Relaxed surfaces of ZrTiC (R3m)

Miller indices refer to the conventional cell with roughly a = 3.2 Å, c = 15.3 Å. A slab's termination, or an adsorbate's site, needn't be the most stable one. Unless it was free, the lattice is the bulk crystal's, which may come from another functional.

A (0001) slab (2 C, 2 Ti and 2 Zr atoms), relaxed in RPBE with the first 3 atoms held:
6
Lattice="3.2394 0 0 -1.6197 2.8054 0 0 0 22.53" pbc="T T F"
Zr 0 0 6.276
C 0 1.87 7.618
Ti 1.62 0.935 8.653
Zr 0 1.87 11.338
C 1.62 0.935 12.75
Ti 0 0 13.713

A (0001) slab with H added as an adsorbate (8 C, 1 H, 8 Ti and 8 Zr atoms), relaxed in RPBE with the first 12 atoms held:
25
Lattice="6.4788 0 0 -3.2394 5.6108 0 0 0 22.53" pbc="T T F"
Ti 0 0 6.278
Ti 3.239 0 6.278
Ti -1.62 2.805 6.278
Ti 1.62 2.805 6.278
C 1.62 0.935 7.244
C 4.859 0.935 7.244
C 0 3.741 7.244
C 3.239 3.741 7.244
Zr 0 1.87 8.653
Zr 3.239 1.87 8.653
Zr -1.62 4.676 8.653
Zr 1.62 4.676 8.653
Ti 1.622 0.923 11.341
Ti 4.862 0.933 11.333
Ti -0.006 3.744 11.341
Ti 3.251 3.745 11.341
C 0.002 1.868 12.401
C 3.244 1.868 12.401
C -1.617 4.674 12.406
C 1.623 4.675 12.401
Zr 3.251 0.003 13.73
Zr 6.473 0.003 13.731
Zr 1.623 2.804 13.709
Zr 4.862 2.794 13.73
H 4.862 0.934 14.792

A (0001) slab with H added as an adsorbate (8 C, 1 H, 8 Ti and 8 Zr atoms), relaxed in RPBE with the first 12 atoms held:
25
Lattice="6.4788 0 0 -3.2394 5.6108 0 0 0 22.53" pbc="T T F"
Zr 0 0 6.276
Zr 3.239 0 6.276
Zr -1.62 2.805 6.276
Zr 1.62 2.805 6.276
C 0 1.87 7.618
C 3.239 1.87 7.618
C -1.62 4.676 7.618
C 1.62 4.676 7.618
Ti 1.62 0.935 8.653
Ti 4.859 0.935 8.653
Ti 0 3.741 8.653
Ti 3.239 3.741 8.653
Zr -1.618 4.677 11.328
Zr -0.013 1.863 11.364
Zr 3.257 1.863 11.364
Zr 1.622 4.695 11.364
C 1.622 0.949 12.73
C 0.014 3.736 12.73
C 3.231 3.735 12.73
C 4.862 0.937 12.805
Ti 1.623 2.807 13.716
Ti -1.617 2.878 13.741
Ti -3.175 5.577 13.741
Ti -0.059 5.577 13.74
H -1.616 4.678 14.754
